Relaxed surfaces of Pd5AuBi2 (Pmma)

Miller indices refer to the conventional cell with roughly a = 9.6 Å, b = 6.2 Å, c = 4.9 Å. A slab's termination, or an adsorbate's site, needn't be the most stable one. Unless it was free, the lattice is the bulk crystal's, which may come from another functional.

A (001) slab (4 Au, 8 Bi and 20 Pd atoms), relaxed in RPBE with the first 18 atoms held:
32
Lattice="6.3475 0 0 0 9.6099 0 0 0 23.0027" pbc="T T F"
Pd 1.618 2.402 6.188
Pd 4.73 2.402 6.188
Bi 3.174 4.882 6.532
Bi 3.174 9.533 6.532
Pd 0 0.008 6.623
Pd 0 4.797 6.623
Pd 1.527 7.207 7.135
Pd 4.82 7.207 7.135
Bi 0 2.402 8.462
Au 3.174 2.402 8.557
Pd 1.563 0 9.021
Pd 4.784 0 9.021
Pd 1.563 4.805 9.021
Pd 4.784 4.805 9.021
Au 3.174 7.207 9.485
Bi 0 7.207 9.58
Pd 1.564 2.402 10.923
Pd 4.783 2.402 10.923
Pd 0 0.032 11.465
Bi 3.174 0.034 11.46
Pd 0 4.773 11.465
Bi 3.174 4.771 11.46
Pd 1.514 7.207 12.015
Pd 4.833 7.207 12.015
Bi 0 2.402 13.426
Au 3.174 2.402 13.744
Pd 1.581 4.839 13.845
Pd 4.766 4.839 13.845
Pd 1.581 9.576 13.845
Pd 4.766 9.576 13.845
Au 3.174 7.207 14.326
Bi 0 7.207 14.48

A (001) slab with C added as an adsorbate (4 Au, 8 Bi, 1 C and 20 Pd atoms), relaxed in RPBE with the first 18 atoms held:
33
Lattice="6.3475 0 0 0 9.6099 0 0 0 23.0027" pbc="T T F"
Bi 0 7.207 6.008
Au 3.174 7.207 6.106
Pd 1.581 4.835 6.621
Pd 4.766 4.835 6.621
Pd 1.581 9.58 6.621
Pd 4.766 9.58 6.621
Au 3.174 2.402 6.756
Bi 0 2.402 7.084
Pd 1.564 7.207 8.441
Pd 4.783 7.207 8.441
Pd 0 0 9.01
Bi 3.174 0 9.01
Pd 0 4.805 9.01
Bi 3.174 4.805 9.01
Pd 1.564 2.402 9.58
Pd 4.783 2.402 9.58
Bi 0 7.207 10.923
Au 3.174 7.207 11.018
Pd 1.596 4.827 11.582
Pd 4.753 4.81 11.61
Pd 1.595 9.604 11.608
Pd 4.751 9.587 11.582
Bi 0 2.4 11.925
Au 3.174 2.402 11.923
Pd 4.557 7.154 13.445
Pd 1.792 7.268 13.446
Bi 3.223 0.128 14.11
Bi 3.125 4.689 14.104
Pd 0.062 5.191 14.161
C 0.001 7.212 14.164
Pd 6.287 9.232 14.16
Pd 1.438 2.365 14.283
Pd 4.91 2.454 14.283

A (001) slab with C added as an adsorbate (4 Au, 8 Bi, 1 C and 20 Pd atoms), relaxed in RPBE with the first 18 atoms held:
33
Lattice="6.3475 0 0 0 9.6099 0 0 0 23.0027" pbc="T T F"
Bi 0 7.207 6.008
Au 3.174 7.207 6.106
Pd 1.581 4.835 6.621
Pd 4.766 4.835 6.621
Pd 1.581 9.58 6.621
Pd 4.766 9.58 6.621
Au 3.174 2.402 6.756
Bi 0 2.402 7.084
Pd 1.564 7.207 8.441
Pd 4.783 7.207 8.441
Pd 0 0 9.01
Bi 3.174 0 9.01
Pd 0 4.805 9.01
Bi 3.174 4.805 9.01
Pd 1.564 2.402 9.58
Pd 4.783 2.402 9.58
Bi 0 7.207 10.923
Au 3.174 7.207 11.018
Pd 1.648 4.792 11.503
Pd 4.699 4.793 11.496
Pd 1.583 9.598 11.603
Pd 4.765 9.599 11.604
Bi -0.001 2.456 11.879
Au 3.174 2.362 11.978
Pd 1.461 7.095 13.361
Pd 4.887 7.101 13.36
Pd 6.34 4.596 13.853
Bi 3.181 4.871 14.017
Bi 3.172 9.302 14.022
Pd 0.003 9.532 14.083
Pd 1.716 2.299 14.455
Pd 4.628 2.284 14.46
C 0.002 1.633 14.896

A (001) slab (4 Au, 8 Bi and 20 Pd atoms), relaxed in RPBE with the first 18 atoms held:
32
Lattice="6.3475 0 0 0 9.6099 0 0 0 23.0027" pbc="T T F"
Bi 0 7.207 6.008
Au 3.174 7.207 6.106
Pd 1.581 4.835 6.621
Pd 4.766 4.835 6.621
Pd 1.581 9.58 6.621
Pd 4.766 9.58 6.621
Au 3.174 2.402 6.756
Bi 0 2.402 7.084
Pd 1.564 7.207 8.441
Pd 4.783 7.207 8.441
Pd 0 0 9.01
Bi 3.174 0 9.01
Pd 0 4.805 9.01
Bi 3.174 4.805 9.01
Pd 1.564 2.402 9.58
Pd 4.783 2.402 9.58
Bi 0 7.207 10.923
Au 3.174 7.207 11.018
Pd 1.624 -0.001 11.532
Pd 1.63 4.817 11.488
Pd 4.724 4.807 11.533
Pd 4.717 9.598 11.488
Au 3.174 2.403 11.884
Bi 0 2.403 11.978
Pd 1.535 7.249 13.376
Pd 4.813 7.17 13.376
Pd 6.287 0.012 13.853
Pd 0.06 4.797 13.853
Bi 3.121 4.889 14.009
Bi 3.226 9.531 14.01
Pd 1.616 2.346 14.254
Pd 4.73 2.463 14.253

A (100) slab (2 Au, 4 Bi and 10 Pd atoms), relaxed in RPBE with the first 8 atoms held:
16
Lattice="4.9431 0 0 0 6.3475 0 0 0 21.6674" pbc="T T F"
Bi 1.913 0 9.632
Pd 4.374 1.564 9.632
Au 2.008 3.174 9.632
Pd 4.374 4.783 9.632
Pd 0 0 12.035
Pd 2.472 1.563 12.035
Bi 0 3.174 12.035
Pd 2.472 4.784 12.035
Bi 4.844 3.174 7.197
Pd 4.857 0 7.315
Pd 2.396 1.561 7.313
Pd 2.396 4.787 7.313
Pd 0.514 1.599 14.345
Pd 0.514 4.749 14.345
Bi 2.99 0 14.414
Au 2.938 3.174 14.506

A (100) slab (2 Au, 4 Bi and 10 Pd atoms), relaxed in RPBE with the first 8 atoms held:
16
Lattice="4.9431 0 0 0 6.3475 0 0 0 21.6674" pbc="T T F"
Bi 4.844 3.174 5.947
Pd 4.857 0 6.065
Pd 2.396 1.561 6.063
Pd 2.396 4.787 6.063
Bi 1.913 0 8.382
Pd 4.374 1.564 8.382
Au 2.008 3.174 8.382
Pd 4.374 4.783 8.382
Pd 0.089 0 10.702
Bi 0.062 3.174 10.704
Pd 2.584 1.516 10.899
Pd 2.584 4.831 10.899
Pd 0.146 1.58 13.03
Pd 0.146 4.767 13.03
Bi 2.604 0 13.324
Au 2.607 3.174 13.274

A (100) slab (2 Au, 4 Bi and 10 Pd atoms), relaxed in RPBE with the first 8 atoms held:
16
Lattice="4.9431 0 0 0 6.3475 0 0 0 21.6674" pbc="T T F"
Au 2.938 3.174 5.911
Bi 2.99 0 6.004
Pd 0.514 1.599 6.073
Pd 0.514 4.749 6.073
Pd 0 0 8.382
Pd 2.472 1.563 8.382
Bi 0 3.174 8.382
Pd 2.472 4.784 8.382
Bi 1.9 0 10.779
Pd 4.39 1.645 10.808
Au 1.981 3.174 10.767
Pd 4.39 4.702 10.808
Pd 4.83 0 13.078
Pd 2.371 1.565 13.09
Pd 2.371 4.782 13.09
Bi 4.824 3.174 13.264

A (100) slab with C added as an adsorbate (4 Au, 8 Bi, 1 C and 20 Pd atoms), relaxed in RPBE with the first 16 atoms held:
33
Lattice="4.9431 6.3475 0 -4.9431 6.3475 0 0 0 21.6674" pbc="T T F"
Au -2.005 3.174 5.911
Au -2.005 9.521 5.911
Bi -1.953 6.347 6.004
Bi 2.99 6.347 6.004
Pd 0.514 1.599 6.073
Pd 0.514 4.749 6.073
Pd 0.514 7.946 6.073
Pd 0.514 11.096 6.073
Pd 0 0 8.382
Bi 0 3.174 8.382
Pd -2.472 4.784 8.382
Pd 2.472 4.784 8.382
Pd 0 6.347 8.382
Pd -2.472 7.911 8.382
Pd 2.472 7.911 8.382
Bi 0 9.521 8.382
Bi 1.951 6.348 10.627
Bi -3.056 6.347 10.689
Au 1.962 3.282 10.801
Au 1.962 9.413 10.801
Pd -0.497 1.679 10.935
Pd -0.63 4.758 10.876
Pd -0.63 7.937 10.876
Pd -0.497 11.016 10.935
Pd -3.049 4.853 13.001
Pd -3.049 7.842 13.001
Pd 0.228 6.348 13.144
Pd 4.134 6.348 13.24
Bi -0.41 3.315 13.34
Bi -0.41 9.379 13.34
Pd 2.149 4.381 13.563
Pd 2.149 8.314 13.564
C 2.197 6.347 13.655

A (100) slab (4 Au, 8 Bi and 20 Pd atoms), relaxed in RPBE with the first 16 atoms held:
32
Lattice="4.9431 6.3475 0 -4.9431 6.3475 0 0 0 21.6674" pbc="T T F"
Au -2.005 3.174 5.911
Au -2.005 9.521 5.911
Bi -1.953 6.347 6.004
Bi 2.99 6.347 6.004
Pd 0.514 1.599 6.073
Pd 0.514 4.749 6.073
Pd 0.514 7.946 6.073
Pd 0.514 11.096 6.073
Pd 0 0 8.382
Bi 0 3.174 8.382
Pd -2.472 4.784 8.382
Pd 2.472 4.784 8.382
Pd 0 6.347 8.382
Pd -2.472 7.911 8.382
Pd 2.472 7.911 8.382
Bi 0 9.521 8.382
Pd -0.576 1.658 10.813
Au 1.957 3.173 10.765
Pd -0.577 4.713 10.817
Bi -3.067 6.347 10.783
Bi 1.889 6.347 10.779
Pd -0.577 7.982 10.817
Au 1.957 9.522 10.765
Pd -0.576 11.037 10.813
Pd -2.624 4.775 13.093
Pd 2.322 4.779 13.089
Pd -0.162 6.347 13.092
Pd 4.783 6.347 13.077
Pd -2.624 7.92 13.093
Pd 2.322 7.916 13.089
Bi -0.168 3.177 13.279
Bi -0.168 9.518 13.279
